Relaxed structures: Pnma SnSe(100) on R-3m CaGa2As2(10-14)

2 cells of SnSe(100) on 1 of CaGa2As2(10-14), with [010] along [1-210]; the film is strained by +2.9% and −3.3% in the plane and +0.0% along its normal. The learned potential PET-MAD placed the film on the substrate, for up to three pairs of terminations. DFT then relaxed up to 6 Å on each side of the interface, with the rest of the substrate held and the rest of the film rigid, and the same atoms of each slab alone.

The interface (16 As, 8 Ca, 16 Ga, 16 Se and 16 Sn atoms), relaxed in r2SCAN+rVV10:
72
Lattice="3.9761 0 0 0 9.4823 0 0 0 57.6" pbc="T T F"
As 3.975 5.048 6.547
Ga 1.987 3.596 6.564
Ca 1.985 7.285 6.705
As 3.974 9.4 6.665
Ga 1.987 1.243 7.231
Ga 0.003 5.274 9.123
As 1.99 6.713 9.618
Ca 0 8.961 9.657
As 1.99 1.693 9.768
Ga 0.001 3.135 10.28
Ga 1.988 6.947 12.111
As 0 8.395 12.621
Ca 1.988 1.146 12.697
As 0 3.379 12.773
Ga 1.988 4.827 13.284
Ga 0 8.614 15.123
As 1.988 0.58 15.634
Ca 0 2.813 15.71
As 1.988 5.047 15.786
Ga 0 6.494 16.297
Ga 1.988 0.799 18.136
As 0 2.247 18.647
Ca 1.988 4.481 18.723
As 0 6.714 18.799
Ga 1.988 8.162 19.31
Ga 0 2.467 21.149
As 1.988 3.914 21.66
Ca 0 6.148 21.736
As 1.988 8.381 21.812
Ga 0 0.346 22.322
Ga 1.987 4.149 24.152
As 3.975 5.58 24.686
As 3.975 0.56 24.849
Ca 1.987 7.836 24.756
Ga 1.987 2.012 25.268
Ga 3.975 5.882 27.176
As 1.987 7.319 27.685
As 1.987 2.262 27.762
Ca 3.975 0.009 27.962
Ga 3.975 3.678 28.253
Sn 1.986 6.556 30.429
Sn 1.986 1.694 30.869
Se 3.974 3.608 30.935
Se 3.974 8.433 30.889
Se 1.986 6.145 33.499
Se 1.986 1.286 33.588
Sn 3.974 8.877 33.748
Sn 3.974 4.383 33.934
Sn 1.988 2.854 36.464
Sn 1.988 7.595 36.464
Se 3.973 1.014 36.82
Se 3.973 5.755 36.82
Se 1.982 3.387 39.196
Se 1.982 8.128 39.196
Sn 3.971 0.488 39.55
Sn 3.971 5.229 39.55
Sn 1.98 1.696 42.21
Sn 1.98 6.437 42.21
Se 3.97 3.535 42.57
Se 3.97 8.276 42.57
Se 1.985 1.163 44.941
Se 1.985 5.904 44.941
Sn 3.973 4.064 45.3
Sn 3.973 8.805 45.3
Sn 1.981 2.878 48.013
Sn 1.981 7.619 48.013
Se 3.968 1.013 48.332
Se 3.968 5.754 48.332
Se 1.981 3.386 50.716
Se 1.981 8.128 50.716
Sn 3.968 0.516 51.036
Sn 3.968 5.257 51.036

The slab of R-3m CaGa2As2(10-14) alone (16 As, 8 Ca and 16 Ga atoms), relaxed in r2SCAN+rVV10:
40
Lattice="3.9761 0 0 0 9.4823 0 0 0 34.56" pbc="T T F"
Ga 1.987 3.596 6.618
As 3.975 5.048 6.6
As 3.974 9.4 6.718
Ca 1.985 7.285 6.758
Ga 1.987 1.243 7.284
Ga 0.003 5.274 9.176
As 1.99 6.713 9.671
Ca 0 8.961 9.71
As 1.99 1.693 9.821
Ga 0.001 3.135 10.332
Ga 1.988 6.947 12.164
As 0 8.395 12.674
Ca 1.988 1.146 12.75
As 0 3.379 12.826
Ga 1.988 4.827 13.337
Ga 0 8.614 15.176
As 1.988 0.58 15.687
Ca 0 2.813 15.763
As 1.988 5.047 15.839
Ga 0 6.494 16.35
Ga 1.988 0.799 18.189
As 0 2.247 18.7
Ca 1.988 4.481 18.776
As 0 6.714 18.852
Ga 1.988 8.162 19.363
Ga 0 2.467 21.202
As 1.988 3.914 21.713
Ca 0 6.148 21.789
As 1.988 8.381 21.865
Ga 0 0.346 22.375
Ga 1.988 4.138 24.207
As 3.975 5.56 24.744
As 3.975 0.558 24.875
Ca 1.987 7.784 24.851
Ga 1.987 2.003 25.355
Ga 0 6.074 27.27
Ca 3.975 0.022 27.774
As 1.988 7.389 27.848
As 1.986 2.272 27.928
Ga 3.974 3.722 27.864

The strained slab of Pnma SnSe(100) alone (16 Se and 16 Sn atoms), relaxed in r2SCAN+rVV10:
32
Lattice="3.9761 0 0 0 9.4823 0 0 0 33.6" pbc="T T F"
Sn 1.984 1.67 6.667
Sn 1.984 6.412 6.669
Se 3.972 3.54 6.981
Se 3.973 8.281 6.979
Se 1.984 1.174 9.349
Se 1.983 5.915 9.35
Sn 3.972 4.039 9.681
Sn 3.972 8.778 9.679
Sn 1.987 2.863 12.382
Sn 1.987 7.604 12.382
Se 3.972 1.023 12.737
Se 3.972 5.764 12.737
Se 1.982 3.396 15.114
Se 1.982 8.137 15.114
Sn 3.97 0.497 15.468
Sn 3.97 5.238 15.468
Sn 1.979 1.705 18.128
Sn 1.979 6.446 18.128
Se 3.97 3.544 18.488
Se 3.97 8.285 18.488
Se 1.984 1.172 20.858
Se 1.984 5.913 20.858
Sn 3.972 4.073 21.217
Sn 3.972 8.814 21.217
Sn 1.98 2.887 23.931
Sn 1.98 7.628 23.931
Se 3.967 1.022 24.25
Se 3.967 5.763 24.25
Se 1.98 3.395 26.633
Se 1.98 8.137 26.633
Sn 3.967 0.525 26.954
Sn 3.967 5.266 26.954
